Relaxed surfaces of La2ZnRhO6 (P21/c)

Miller indices refer to the conventional cell with roughly a = 5.6 Å, b = 5.7 Å, c = 9.7 Å, beta = 125.2°. A slab's termination, or an adsorbate's site, needn't be the most stable one. Unless it was free, the lattice is the bulk crystal's, which may come from another functional.

A (110) slab (12 La, 36 O, 6 Rh and 6 Zn atoms, net moment 6 μB), relaxed in r2SCAN with the first 23 atoms held:
60
Lattice="7.9609 0 0 3.8789 8.7943 0 0 0 26.8554" pbc="T T F"
O 4.391 1.171 11.379
O 9.912 4.767 11.43
O 8.377 7.065 11.918
La 2.287 2.512 12.291
La 6.175 2.49 12.385
O 3.734 6.833 12.555
O 5.962 8.556 12.587
O 4.373 4.004 12.895
Rh 3.98 8.735 13.06
Zn 7.96 8.735 13.06
O 7.668 4.672 13.224
O 6.079 0.12 13.533
O 8.308 1.843 13.565
La 5.866 6.186 13.735
La 9.754 6.164 13.828
O 3.664 1.611 14.202
O 2.129 3.91 14.69
O 7.651 7.506 14.741
Rh 4.061 3.447 14.839
Zn 8.041 3.447 14.839
O 4.35 8.183 14.937
O 5.992 2.985 14.988
O 4.457 5.283 15.477
O 8.18 3.128 8.074
La 6.359 4.216 8.886
O 5.94 1.568 9.008
La 2.002 4.254 9.013
O 7.62 8.554 9.112
O 8.232 5.771 9.336
Rh 4.076 1.595 9.499
Zn 7.992 1.776 9.531
O 3.587 6.465 9.511
O 4.224 3.605 9.803
O 2.07 1.805 9.95
La 9.729 7.839 10.162
La 5.681 7.917 10.34
O 7.566 3.342 10.727
O 7.71 0.424 11.012
O 5.98 5.682 11.074
Zn 3.974 5.285 11.195
Rh 7.951 5.227 11.3
La 6.362 0.614 15.942
La 2.161 0.67 16.039
O 7.786 5.088 16.062
O 9.853 6.858 16.244
O 8.339 2.291 16.44
Rh 7.936 6.983 16.58
O 3.798 2.948 16.73
O 4.285 0.102 17.085
O 6.154 7.043 17.25
La 2.069 4.435 17.328
La 5.872 4.37 17.37
O 8.002 0.101 17.719
Zn 4.216 7.108 17.906
O 6.063 2.084 18.136
Zn 4.132 1.657 18.229
Rh 8.114 2.004 18.335
O 2.141 1.901 18.372
O 3.926 5.374 18.376
O 8.08 3.841 18.731

A (010) slab (8 La, 24 O, 4 Rh and 4 Zn atoms, net moment 3.9 μB), relaxed in r2SCAN:
40
Lattice="5.5862 0 0 -0.0583 7.8631 0 0 0 27.3778" pbc="T T F"
O 4.45 4.333 7.979
O 1.674 3.62 8.445
O 5.112 1.935 9.316
Rh -0.025 3.896 9.324
La 2.724 5.612 9.288
O 0.409 5.986 9.541
Zn 5.5 0.062 9.674
La 2.748 2.031 9.827
O 3.655 7.529 10.341
O 3.951 4.185 10.598
O 1.081 3.628 11.031
O 1.149 0.459 11.108
La 5.532 5.859 12.036
Rh 2.799 0.005 12.198
O 3.286 1.973 12.17
O 2.291 5.874 12.273
Zn 2.783 3.913 12.36
La 0.067 2.021 12.626
O 4.405 7.505 13.347
O 4.508 4.267 13.47
O 1.744 0.336 13.908
O 1.641 3.574 14.03
La 2.831 5.952 14.752
Zn -0.039 7.845 15.017
O 5.114 1.942 15.105
Rh -0.024 3.937 15.18
O 0.464 5.904 15.208
La 2.768 1.927 15.342
O 3.913 4.391 16.27
O 3.845 7.56 16.346
O 1.187 0.253 16.78
O 0.891 3.598 17.037
La 5.512 5.963 17.551
Zn 2.677 3.994 17.704
O 3.232 2.054 17.837
La 5.547 1.681 18.09
O 2.29 5.867 18.062
Rh 2.739 7.827 18.054
O 4.438 7.551 18.933
O 1.686 0.401 19.399

A (013) slab (20 La, 60 O, 10 Rh and 10 Zn atoms, net moment 10 μB), relaxed in r2SCAN with the first 37 atoms held:
100
Lattice="5.5862 0 0 -0.0583 18.7446 0 0 0 27.4063" pbc="T T F"
O 1.083 18.416 11.554
Zn 2.822 0.925 11.752
Zn 0 10.297 11.752
O 4.503 2.179 11.949
O 1.158 11.964 12.112
La 5.535 6.66 12.224
O 5.099 16.191 12.267
O 2.335 7.011 12.356
La 2.713 16.518 12.449
O 3.906 11.26 12.579
O 1.665 2.279 12.787
Rh 0.029 3.499 12.941
Rh 2.793 12.872 12.941
O 3.98 4.72 13.095
O 1.681 14.483 13.304
La 2.873 9.225 13.434
O 3.251 18.733 13.527
O 0.487 9.552 13.616
La 0.109 0.339 13.658
O 4.428 13.78 13.771
O 1.142 4.82 13.933
Zn 2.822 6.074 14.131
Zn 0 15.446 14.131
O 4.503 7.328 14.328
O 1.158 17.113 14.491
O 5.158 2.595 14.646
La 5.535 11.809 14.603
O 2.335 12.159 14.735
La 2.771 2.922 14.828
O 3.906 16.409 14.958
O 1.665 7.428 15.167
Rh 0.029 8.648 15.321
Rh 2.793 18.021 15.321
O 3.98 9.868 15.474
O 1.739 0.887 15.683
La 2.873 14.374 15.813
O 3.309 5.137 15.906
O 3.745 1.09 8.003
O 1.149 10.711 8.097
Rh 2.755 2.729 8.321
O 1.262 3.859 8.309
Rh 5.517 12.179 8.439
O 3.873 13.086 8.38
La 2.822 17.778 8.809
O 3.252 8.639 8.886
O 0.515 18.145 8.892
La 0.078 8.731 9.02
O 4.217 3.602 9.135
O 1.236 13.25 9.272
Zn 0.08 5.08 9.365
Zn 2.909 14.499 9.449
O 4.298 15.918 9.504
La 5.454 1.558 9.835
O 1.121 6.77 9.756
O 4.993 11.036 9.893
O 2.253 1.926 10.007
La 2.631 11.295 10.021
O 4.042 6.141 10.244
O 1.637 15.919 10.298
Rh 2.82 7.699 10.473
Rh -0.026 17.116 10.492
O 3.934 18.363 10.722
O 1.587 9.301 10.902
La 2.844 4.199 11.149
O 0.478 4.399 11.223
O 3.299 13.581 11.161
O 4.415 8.648 11.324
La 0.07 13.991 11.324
La 0.086 5.491 15.99
O 4.468 0.153 16.145
O 0.478 14.778 16.083
O 1.161 9.953 16.319
Zn 0.094 1.763 16.506
Zn 2.85 11.163 16.489
O 4.518 12.538 16.749
O 1.31 3.543 16.902
O 5.03 7.759 16.995
O 2.131 17.32 17.049
La 5.39 16.973 17.165
O 4.097 2.842 17.25
La 2.64 8.106 17.303
O 1.725 12.616 17.375
Rh 2.93 4.425 17.756
Rh 0.132 13.772 17.767
O 1.764 5.994 18.038
O 3.995 14.861 17.996
La 2.892 0.864 18.117
La 0.01 10.452 18.333
O 0.547 1.185 18.421
O 3.254 10.512 18.4
O 4.672 5.322 18.506
Zn 2.726 16.287 18.724
Zn 0.105 6.914 18.796
O 1.363 14.976 18.836
O 3.884 17.719 18.992
La 0.227 3.335 19.087
O 0.945 8.525 19.157
La 3.022 12.951 19.167
O 2.597 3.327 19.348
O 5.355 12.607 19.382
